Relaxed structures from a DFT study of Co at the Σ3 (112)[1-10] symmetric tilt grain boundary in fcc Cu

They can include metastable forms and reference structures, such as a clean host or a free molecule. Learned potentials proposed many of the starting structures, and made any amorphous part.

A periodic cell (CoCu231, net moment 1.9 μB), relaxed in r2SCAN with the first 20 atoms held:
232
Lattice="5.0567 6.1932 0 -5.0567 6.1932 0 0 0 42.5377" pbc="T T T"
Cu 0 0.061 0.922
Cu -1.264 4.151 0.874
Cu 1.264 4.15 0.874
Cu -2.528 6.254 0.922
Cu 0 6.254 0.922
Cu 2.528 6.254 0.922
Cu -1.264 10.344 0.874
Cu 1.264 10.344 0.874
Cu -2.529 3.63 40.982
Cu 0 3.63 40.982
Cu 2.529 3.63 40.982
Cu 0 9.823 40.982
Cu -3.793 5.758 41.424
Cu -1.264 5.758 41.424
Cu 1.264 5.758 41.424
Cu 3.793 5.758 41.424
Cu -1.264 1.926 42.401
Cu 1.264 1.926 42.401
Cu -1.264 8.119 42.401
Cu 1.264 8.119 42.401
Cu 0.001 2.329 2.026
Cu -2.527 8.522 2.026
Cu 0.001 8.522 2.026
Cu 2.53 8.522 2.026
Cu -3.791 6.579 2.959
Cu -1.262 6.579 2.959
Cu 1.266 6.579 2.959
Cu 3.794 6.579 2.959
Cu -2.525 4.494 3.241
Cu 0.003 4.494 3.241
Cu 2.532 4.494 3.241
Cu 0.003 10.687 3.241
Cu -1.262 2.532 4.213
Cu 1.267 2.532 4.213
Cu -1.261 8.725 4.213
Cu 1.267 8.725 4.213
Cu 0.002 0.481 5.033
Cu -2.527 6.675 5.033
Cu 0.002 6.675 5.033
Cu 2.53 6.675 5.033
Cu -1.263 4.61 5.561
Cu 1.265 4.61 5.561
Cu -1.263 10.803 5.561
Cu 1.265 10.804 5.561
Cu 0.001 2.575 6.401
Cu -2.527 8.769 6.401
Cu 0.001 8.769 6.401
Cu 2.529 8.769 6.401
Cu -3.793 6.698 7.162
Cu -1.264 6.698 7.162
Cu 1.264 6.698 7.162
Cu 3.792 6.698 7.162
Cu -2.53 4.638 7.807
Cu -0.002 4.638 7.807
Cu 2.527 4.638 7.808
Cu -0.002 10.831 7.808
Cu -1.266 2.584 8.589
Cu 1.262 2.584 8.588
Cu -1.266 8.777 8.588
Cu 1.263 8.777 8.588
Cu -0.003 0.517 9.326
Cu -2.531 6.71 9.326
Cu -0.003 6.71 9.327
Cu 2.526 6.71 9.326
Cu -3.796 4.65 10.02
Cu -1.268 4.65 10.019
Cu 1.26 4.65 10.02
Cu 3.789 4.65 10.02
Cu -0.004 2.591 10.778
Cu -2.532 8.784 10.777
Cu -0.004 8.784 10.777
Cu 2.524 8.784 10.778
Cu -3.798 6.721 11.507
Cu -1.269 6.721 11.507
Cu 1.26 6.721 11.507
Cu 3.788 6.721 11.507
Cu -2.534 4.658 12.215
Cu -0.006 4.658 12.215
Cu 2.522 4.658 12.215
Cu -0.006 10.851 12.215
Cu -1.27 2.597 12.973
Cu 1.258 2.597 12.973
Cu -1.27 8.79 12.973
Cu 1.258 8.79 12.973
Cu -0.007 0.535 13.691
Cu -2.536 6.729 13.69
Cu -0.007 6.729 13.691
Cu 2.522 6.729 13.691
Cu -3.799 4.664 14.401
Cu -1.272 4.665 14.403
Cu 1.255 4.664 14.401
Cu 3.785 4.664 14.4
Cu -0.009 2.603 15.179
Cu -2.536 8.797 15.179
Cu -0.008 8.797 15.179
Cu 2.521 8.796 15.179
Cu -3.801 6.74 15.871
Cu -1.273 6.74 15.871
Cu 1.255 6.74 15.871
Cu 3.784 6.74 15.873
Cu -2.539 4.67 16.579
Cu -0.009 4.67 16.579
Cu 2.517 4.671 16.574
Cu -0.008 10.864 16.574
Cu -1.275 2.614 17.408
Cu 1.252 2.612 17.406
Cu -1.275 8.806 17.407
Cu 1.255 8.805 17.406
Cu -0.01 0.563 18.037
Cu -2.54 6.754 18.035
Cu -0.01 6.754 18.035
Cu 2.517 6.756 18.037
Cu -3.805 4.676 18.742
Cu -1.275 4.678 18.741
Cu 1.255 4.676 18.742
Cu 3.782 4.68 18.728
Cu -0.013 2.656 19.712
Cu -2.543 8.845 19.708
Cu -0.01 8.845 19.708
Cu 2.518 8.849 19.712
Cu -3.805 6.716 20.157
Cu -1.276 6.716 20.156
Cu 1.253 6.716 20.157
Cu 3.781 6.721 20.158
Cu -1.277 4.361 21.133
Cu 1.247 4.36 21.135
Co -1.277 10.557 21.11
Cu 1.256 10.553 21.134
Cu -1.28 2.132 22.13
Cu 1.253 2.134 22.129
Cu -1.28 8.326 22.119
Cu 1.245 8.327 22.129
Cu -0.009 0.03 22.202
Cu -2.54 6.221 22.203
Cu -0.015 6.221 22.203
Cu 2.511 6.223 22.202
Cu -2.543 3.944 23.295
Cu -0.015 3.944 23.295
Cu 2.516 3.949 23.293
Cu -0.018 10.142 23.293
Cu -3.806 5.882 24.238
Cu -1.279 5.881 24.237
Cu 1.248 5.882 24.238
Cu 3.777 5.884 24.235
Cu -0.015 1.776 24.5
Cu -2.545 7.97 24.496
Cu -0.017 7.97 24.496
Cu 2.511 7.969 24.5
Cu -1.28 3.731 25.481
Cu 1.249 3.733 25.482
Cu -1.28 9.925 25.483
Cu 1.247 9.926 25.482
Cu -2.543 5.78 26.308
Cu -0.015 5.78 26.308
Cu 2.514 5.781 26.308
Cu -0.016 11.974 26.308
Cu -1.278 1.653 26.824
Cu 1.25 1.653 26.824
Cu -1.278 7.846 26.824
Cu 1.25 7.846 26.824
Cu -2.542 3.686 27.67
Cu -0.014 3.686 27.67
Cu 2.514 3.686 27.671
Cu -0.014 9.879 27.671
Cu -3.805 5.759 28.433
Cu -1.277 5.759 28.434
Cu 1.251 5.759 28.433
Cu 3.78 5.758 28.434
Cu -0.011 1.627 29.075
Cu -2.539 7.82 29.075
Cu -0.011 7.82 29.075
Cu 2.518 7.82 29.074
Cu -1.275 3.681 29.858
Cu 1.253 3.682 29.858
Cu -1.275 9.875 29.858
Cu 1.254 9.875 29.858
Cu -2.538 5.75 30.597
Cu -0.01 5.75 30.597
Cu 2.519 5.75 30.597
Cu -0.01 11.943 30.597
Cu -1.273 1.618 31.289
Cu 1.256 1.619 31.288
Cu -1.273 7.812 31.289
Cu 1.256 7.812 31.288
Cu -2.537 3.679 32.047
Cu -0.008 3.679 32.047
Cu 2.52 3.679 32.047
Cu -0.008 9.872 32.047
Cu -3.8 5.743 32.777
Cu -1.271 5.743 32.776
Cu 1.257 5.743 32.777
Cu 3.785 5.743 32.777
Cu -0.006 1.614 33.485
Cu -2.534 7.808 33.485
Cu -0.006 7.808 33.485
Cu 2.522 7.808 33.485
Cu -1.27 3.676 34.242
Cu 1.258 3.676 34.242
Cu -1.27 9.869 34.242
Cu 1.258 9.869 34.242
Cu -2.533 5.739 34.96
Cu -0.005 5.739 34.96
Cu 2.524 5.739 34.96
Cu -0.005 11.932 34.96
Cu -1.268 1.612 35.672
Cu 1.26 1.611 35.672
Cu -1.268 7.805 35.672
Cu 1.26 7.805 35.672
Cu -2.532 3.673 36.449
Cu -0.003 3.673 36.449
Cu 2.525 3.673 36.449
Cu -0.003 9.867 36.449
Cu -3.795 5.732 37.14
Cu -1.267 5.731 37.14
Cu 1.262 5.732 37.14
Cu 3.79 5.731 37.14
Cu -0.001 1.609 37.849
Cu -2.53 7.803 37.849
Cu -0.001 7.803 37.849
Cu 2.527 7.803 37.849
Cu -1.265 3.669 38.676
Cu 1.263 3.669 38.676
Cu -1.265 9.862 38.676
Cu 1.263 9.862 38.676
Cu -2.529 5.721 39.304
Cu 0 5.721 39.304
Cu 2.528 5.721 39.304
Cu 0 11.914 39.304
Cu -1.263 1.607 40.011
Cu 1.265 1.607 40.011
Cu -1.263 7.8 40.011
Cu 1.265 7.8 40.011

A slab (CoCu231, net moment 1.9 μB), relaxed in r2SCAN with the first 20 atoms held:
232
Lattice="5.0567 6.1932 0 -5.0567 6.1932 0 0 0 54.39" pbc="T T F"
Cu -2.526 3.67 26.237
Cu 0.003 3.67 26.237
Cu 2.531 3.67 26.237
Cu 0.003 9.863 26.237
Cu -3.79 5.796 26.675
Cu -1.262 5.796 26.675
Cu 1.267 5.796 26.675
Cu 3.795 5.796 26.675
Cu -1.262 1.969 27.656
Cu 1.267 1.969 27.656
Cu -1.262 8.162 27.656
Cu 1.267 8.162 27.656
Cu 0.003 0.103 28.703
Cu -1.262 4.193 28.675
Cu 1.267 4.193 28.675
Cu -2.526 6.297 28.703
Cu 0.003 6.297 28.703
Cu 2.531 6.297 28.703
Cu -1.262 10.386 28.675
Cu 1.267 10.386 28.675
Cu -1.278 3.775 6.471
Cu 1.251 3.776 6.471
Cu -1.278 9.969 6.471
Cu 1.251 9.969 6.471
Cu -2.542 5.802 7.099
Cu -0.014 5.802 7.099
Cu 2.515 5.802 7.099
Cu -0.014 11.995 7.099
Cu -1.278 1.652 7.755
Cu 1.25 1.653 7.755
Cu -1.278 7.846 7.755
Cu 1.25 7.846 7.755
Cu -2.542 3.704 8.554
Cu -0.014 3.704 8.554
Cu 2.514 3.704 8.554
Cu -0.014 9.897 8.554
Cu -3.806 5.804 9.267
Cu -1.278 5.804 9.267
Cu 1.25 5.804 9.267
Cu 3.779 5.804 9.267
Cu -0.013 1.668 9.985
Cu -2.541 7.861 9.985
Cu -0.013 7.861 9.985
Cu 2.516 7.861 9.985
Cu -1.276 3.737 10.724
Cu 1.252 3.737 10.724
Cu -1.276 9.93 10.724
Cu 1.252 9.93 10.724
Cu -2.539 5.801 11.454
Cu -0.011 5.801 11.454
Cu 2.518 5.801 11.454
Cu -0.011 11.994 11.454
Cu -1.274 1.671 12.179
Cu 1.254 1.671 12.179
Cu -1.274 7.864 12.179
Cu 1.254 7.864 12.179
Cu -2.538 3.734 12.913
Cu -0.01 3.734 12.913
Cu 2.518 3.734 12.913
Cu -0.01 9.927 12.913
Cu -3.802 5.799 13.645
Cu -1.273 5.799 13.645
Cu 1.255 5.799 13.645
Cu 3.783 5.799 13.645
Cu -0.008 1.668 14.371
Cu -2.536 7.862 14.371
Cu -0.008 7.862 14.371
Cu 2.52 7.862 14.371
Cu -1.271 3.731 15.102
Cu 1.257 3.731 15.102
Cu -1.271 9.924 15.102
Cu 1.257 9.924 15.102
Cu -2.535 5.794 15.833
Cu -0.006 5.794 15.833
Cu 2.522 5.794 15.833
Cu -0.006 11.987 15.833
Cu -1.27 1.665 16.56
Cu 1.258 1.665 16.56
Cu -1.27 7.858 16.56
Cu 1.258 7.858 16.56
Cu -2.534 3.727 17.296
Cu -0.005 3.727 17.296
Cu 2.523 3.727 17.296
Cu -0.005 9.92 17.296
Cu -3.797 5.789 18.023
Cu -1.268 5.789 18.023
Cu 1.26 5.789 18.023
Cu 3.788 5.789 18.023
Cu -0.003 1.661 18.746
Cu -2.531 7.854 18.746
Cu -0.003 7.854 18.746
Cu 2.525 7.854 18.746
Cu -1.267 3.723 19.495
Cu 1.262 3.723 19.495
Cu -1.267 9.916 19.495
Cu 1.262 9.916 19.495
Cu -2.53 5.784 20.211
Cu -0.002 5.784 20.21
Cu 2.526 5.784 20.21
Cu -0.002 11.977 20.211
Cu -1.265 1.657 20.929
Cu 1.263 1.657 20.929
Cu -1.266 7.85 20.929
Cu 1.263 7.85 20.929
Cu -2.529 3.718 21.702
Cu -0.001 3.718 21.702
Cu 2.528 3.718 21.702
Cu -0.001 9.911 21.702
Cu -3.792 5.775 22.392
Cu -1.264 5.775 22.392
Cu 1.264 5.775 22.392
Cu 3.793 5.775 22.392
Cu 0.001 1.653 23.104
Cu -2.527 7.846 23.105
Cu 0.001 7.846 23.104
Cu 2.53 7.846 23.104
Cu -1.262 3.712 23.931
Cu 1.266 3.712 23.931
Cu -1.263 9.905 23.931
Cu 1.266 9.905 23.931
Cu -2.526 5.763 24.555
Cu 0.002 5.763 24.555
Cu 2.531 5.763 24.555
Cu 0.002 11.957 24.555
Cu -1.261 1.648 25.266
Cu 1.268 1.648 25.266
Cu -1.261 7.842 25.266
Cu 1.268 7.842 25.266
Cu 0.004 2.363 29.82
Cu -2.525 8.557 29.82
Cu 0.004 8.557 29.82
Cu 2.532 8.557 29.82
Cu -3.789 6.606 30.742
Cu -1.26 6.606 30.742
Cu 1.268 6.605 30.742
Cu 3.796 6.605 30.742
Cu -2.524 4.522 31.043
Cu 0.005 4.522 31.042
Cu 2.533 4.522 31.043
Cu 0.005 10.715 31.042
Cu -1.26 2.552 32.007
Cu 1.269 2.552 32.007
Cu -1.26 8.745 32.007
Cu 1.269 8.745 32.007
Cu 0.003 0.497 32.82
Cu -2.525 6.69 32.821
Cu 0.003 6.69 32.82
Cu 2.532 6.69 32.82
Cu -1.262 4.626 33.36
Cu 1.266 4.627 33.36
Cu -1.262 10.82 33.36
Cu 1.266 10.82 33.36
Cu 0.002 2.589 34.195
Cu -2.526 8.783 34.195
Cu 0.002 8.783 34.195
Cu 2.53 8.782 34.195
Cu -3.791 6.711 34.951
Cu -1.263 6.712 34.952
Cu 1.265 6.711 34.951
Cu 3.794 6.711 34.951
Cu -2.529 4.651 35.603
Cu 0 4.651 35.605
Cu 2.528 4.651 35.605
Cu 0 10.844 35.605
Cu -1.265 2.595 36.382
Cu 1.264 2.596 36.381
Cu -1.265 8.789 36.381
Cu 1.264 8.789 36.382
Cu -0.002 0.528 37.118
Cu -2.531 6.721 37.118
Cu -0.002 6.721 37.118
Cu 2.526 6.721 37.117
Cu -3.796 4.661 37.817
Cu -1.268 4.661 37.817
Cu 1.261 4.66 37.818
Cu 3.789 4.66 37.818
Cu -0.003 2.6 38.568
Cu -2.532 8.793 38.567
Cu -0.003 8.793 38.568
Cu 2.525 8.794 38.568
Cu -3.796 6.729 39.3
Cu -1.268 6.729 39.3
Cu 1.261 6.728 39.299
Cu 3.788 6.728 39.299
Cu -2.534 4.667 40.018
Cu -0.005 4.667 40.017
Cu 2.523 4.666 40.018
Cu -0.006 10.86 40.017
Cu -1.27 2.605 40.753
Cu 1.259 2.606 40.755
Cu -1.271 8.799 40.755
Cu 1.257 8.798 40.753
Cu -0.008 0.54 41.484
Cu -2.535 6.734 41.485
Cu -0.006 6.733 41.485
Cu 2.521 6.732 41.484
Cu -3.801 4.67 42.214
Cu -1.271 4.67 42.214
Cu 1.256 4.67 42.216
Cu 3.785 4.67 42.216
Cu -0.008 2.609 42.943
Cu -2.536 8.801 42.947
Cu -0.008 8.802 42.943
Cu 2.521 8.8 42.941
Cu -3.802 6.736 43.674
Cu -1.273 6.736 43.674
Cu 1.256 6.736 43.672
Cu 3.783 6.736 43.672
Cu -2.539 4.669 44.409
Cu -0.013 4.669 44.413
Cu 2.518 4.668 44.41
Cu -0.008 10.863 44.413
Cu -1.276 2.611 45.128
Cu 1.252 2.612 45.132
Cu -1.274 8.806 45.132
Cu 1.254 8.804 45.127
Cu -0.013 0.511 45.846
Cu -0.009 6.704 45.846
Cu 2.518 6.706 45.842
Co -2.54 6.71 45.856
Cu -1.276 4.653 46.643
Cu 1.254 4.653 46.643
Cu 3.781 4.653 46.643
Cu 1.254 10.845 46.642
Cu -0.011 2.606 47.295
Cu -2.539 8.804 47.303
Cu -0.01 8.799 47.295
Cu 2.518 8.805 47.299
Cu -3.804 6.771 47.938
Cu -1.274 6.771 47.938
Cu 1.258 6.776 47.927
Cu 3.777 6.777 47.928

A slab (CoCu231, net moment 1.9 μB), relaxed in r2SCAN with the first 20 atoms held:
232
Lattice="5.0567 6.1932 0 -5.0567 6.1932 0 0 0 54.39" pbc="T T F"
Cu -2.526 3.67 26.237
Cu 0.003 3.67 26.237
Cu 2.531 3.67 26.237
Cu 0.003 9.863 26.237
Cu -3.79 5.796 26.675
Cu -1.262 5.796 26.675
Cu 1.267 5.796 26.675
Cu 3.795 5.796 26.675
Cu -1.262 1.969 27.656
Cu 1.267 1.969 27.656
Cu -1.262 8.162 27.656
Cu 1.267 8.162 27.656
Cu 0.003 0.103 28.703
Cu -1.262 4.193 28.675
Cu 1.267 4.193 28.675
Cu -2.526 6.297 28.703
Cu 0.003 6.297 28.703
Cu 2.531 6.297 28.703
Cu -1.262 10.386 28.675
Cu 1.267 10.386 28.675
Cu -1.277 3.775 6.471
Cu 1.251 3.775 6.471
Cu -1.277 9.968 6.471
Cu 1.251 9.968 6.471
Cu -2.542 5.802 7.099
Cu -0.013 5.802 7.099
Cu 2.515 5.802 7.099
Cu -0.013 11.995 7.099
Cu -1.278 1.652 7.755
Cu 1.25 1.652 7.755
Cu -1.278 7.845 7.755
Cu 1.25 7.845 7.755
Cu -2.542 3.704 8.554
Cu -0.014 3.704 8.554
Cu 2.515 3.704 8.554
Cu -0.014 9.897 8.554
Cu -3.806 5.804 9.267
Cu -1.278 5.804 9.267
Cu 1.251 5.804 9.267
Cu 3.779 5.804 9.267
Cu -0.013 1.667 9.985
Cu -2.541 7.861 9.985
Cu -0.013 7.861 9.985
Cu 2.516 7.861 9.985
Cu -1.276 3.737 10.724
Cu 1.253 3.737 10.724
Cu -1.276 9.93 10.724
Cu 1.253 9.93 10.724
Cu -2.539 5.801 11.454
Cu -0.01 5.801 11.454
Cu 2.518 5.801 11.454
Cu -0.01 11.994 11.454
Cu -1.274 1.67 12.179
Cu 1.254 1.67 12.179
Cu -1.274 7.864 12.179
Cu 1.254 7.864 12.179
Cu -2.538 3.734 12.913
Cu -0.01 3.734 12.913
Cu 2.519 3.734 12.913
Cu -0.01 9.927 12.913
Cu -3.802 5.798 13.645
Cu -1.273 5.798 13.645
Cu 1.255 5.798 13.645
Cu 3.784 5.798 13.645
Cu -0.008 1.668 14.371
Cu -2.536 7.861 14.371
Cu -0.008 7.861 14.371
Cu 2.521 7.861 14.371
Cu -1.271 3.731 15.102
Cu 1.257 3.731 15.102
Cu -1.271 9.924 15.102
Cu 1.257 9.924 15.102
Cu -2.534 5.793 15.833
Cu -0.006 5.793 15.833
Cu 2.522 5.793 15.833
Cu -0.006 11.987 15.833
Cu -1.27 1.664 16.56
Cu 1.259 1.664 16.56
Cu -1.27 7.857 16.56
Cu 1.259 7.857 16.56
Cu -2.534 3.727 17.296
Cu -0.005 3.727 17.296
Cu 2.523 3.727 17.296
Cu -0.005 9.92 17.296
Cu -3.797 5.788 18.023
Cu -1.268 5.788 18.023
Cu 1.26 5.788 18.023
Cu 3.789 5.788 18.023
Cu -0.003 1.66 18.746
Cu -2.531 7.853 18.746
Cu -0.003 7.853 18.746
Cu 2.526 7.853 18.746
Cu -1.266 3.723 19.495
Cu 1.262 3.723 19.495
Cu -1.266 9.916 19.495
Cu 1.262 9.916 19.495
Cu -2.53 5.784 20.21
Cu -0.002 5.784 20.211
Cu 2.527 5.784 20.211
Cu -0.002 11.977 20.211
Cu -1.265 1.656 20.929
Cu 1.263 1.656 20.929
Cu -1.265 7.85 20.929
Cu 1.263 7.85 20.929
Cu -2.529 3.718 21.702
Cu -0.001 3.717 21.702
Cu 2.528 3.718 21.702
Cu 0 9.911 21.702
Cu -3.792 5.775 22.392
Cu -1.264 5.775 22.392
Cu 1.265 5.775 22.392
Cu 3.793 5.775 22.392
Cu 0.001 1.653 23.105
Cu -2.527 7.846 23.104
Cu 0.001 7.846 23.104
Cu 2.53 7.846 23.104
Cu -1.262 3.711 23.931
Cu 1.266 3.712 23.931
Cu -1.262 9.905 23.931
Cu 1.266 9.905 23.931
Cu -2.526 5.763 24.555
Cu 0.002 5.763 24.555
Cu 2.531 5.763 24.555
Cu 0.002 11.956 24.555
Cu -1.261 1.648 25.266
Cu 1.268 1.648 25.266
Cu -1.261 7.842 25.266
Cu 1.268 7.842 25.266
Cu 0.004 2.363 29.819
Cu -2.525 8.556 29.82
Cu 0.004 8.557 29.82
Cu 2.532 8.557 29.82
Cu -3.789 6.605 30.742
Cu -1.26 6.605 30.742
Cu 1.268 6.605 30.742
Cu 3.797 6.605 30.742
Cu -2.523 4.521 31.043
Cu 0.005 4.521 31.042
Cu 2.533 4.521 31.042
Cu 0.005 10.714 31.042
Cu -1.259 2.552 32.007
Cu 1.269 2.552 32.006
Cu -1.259 8.745 32.007
Cu 1.269 8.745 32.006
Cu 0.004 0.496 32.82
Cu -2.525 6.689 32.82
Cu 0.004 6.689 32.82
Cu 2.532 6.689 32.82
Cu -1.262 4.626 33.361
Cu 1.267 4.626 33.36
Cu -1.262 10.819 33.36
Cu 1.267 10.819 33.36
Cu 0.003 2.588 34.195
Cu -2.526 8.781 34.195
Cu 0.002 8.781 34.195
Cu 2.531 8.781 34.195
Cu -3.791 6.71 34.952
Cu -1.262 6.71 34.951
Cu 1.266 6.71 34.952
Cu 3.794 6.71 34.952
Cu -2.528 4.649 35.605
Cu 0 4.649 35.605
Cu 2.529 4.649 35.604
Cu 0 10.843 35.605
Cu -1.264 2.594 36.38
Cu 1.264 2.595 36.381
Cu -1.264 8.787 36.381
Cu 1.264 8.788 36.381
Cu -0.002 0.526 37.118
Cu -2.53 6.72 37.118
Cu -0.002 6.72 37.118
Cu 2.527 6.72 37.118
Cu -3.795 4.659 37.818
Cu -1.267 4.659 37.817
Cu 1.262 4.659 37.818
Cu 3.79 4.659 37.817
Cu -0.003 2.598 38.567
Cu -2.531 8.792 38.567
Cu -0.002 8.792 38.567
Cu 2.526 8.791 38.567
Cu -3.796 6.727 39.3
Cu -1.268 6.727 39.301
Cu 1.261 6.727 39.3
Cu 3.789 6.726 39.301
Cu -2.533 4.665 40.017
Cu -0.005 4.665 40.017
Cu 2.524 4.665 40.018
Cu -0.005 10.858 40.018
Cu -1.27 2.603 40.753
Cu 1.258 2.604 40.753
Cu -1.27 8.797 40.753
Cu 1.259 8.797 40.753
Cu -0.006 0.538 41.486
Cu -2.535 6.731 41.484
Cu -0.006 6.731 41.485
Cu 2.522 6.731 41.486
Cu -3.799 4.67 42.215
Cu -1.271 4.668 42.214
Cu 1.257 4.67 42.215
Cu 3.786 4.669 42.217
Cu -0.007 2.606 42.942
Cu -2.534 8.8 42.943
Cu -0.008 8.8 42.943
Cu 2.522 8.799 42.942
Cu -3.799 6.737 43.674
Cu -1.272 6.734 43.673
Cu 1.254 6.737 43.674
Cu 3.784 6.736 43.673
Cu -2.537 4.664 44.409
Cu -0.011 4.665 44.41
Cu 2.518 4.667 44.41
Cu -0.009 10.861 44.41
Cu -1.274 2.608 45.129
Cu 1.252 2.608 45.131
Co -1.275 8.802 45.145
Cu 1.256 8.801 45.131
Cu -0.011 0.509 45.845
Cu -2.541 6.697 45.845
Cu -0.008 6.698 45.845
Cu 2.52 6.702 45.845
Cu -1.274 4.647 46.643
Cu 1.255 4.647 46.64
Cu 3.783 4.652 46.646
Cu 1.253 10.84 46.639
Cu -0.011 2.607 47.301
Cu -2.542 8.797 47.306
Cu -0.006 8.797 47.306
Cu 2.52 8.8 47.301
Cu -3.806 6.769 47.929
Cu -1.274 6.768 47.925
Cu 1.258 6.769 47.929
Cu 3.783 6.778 47.931
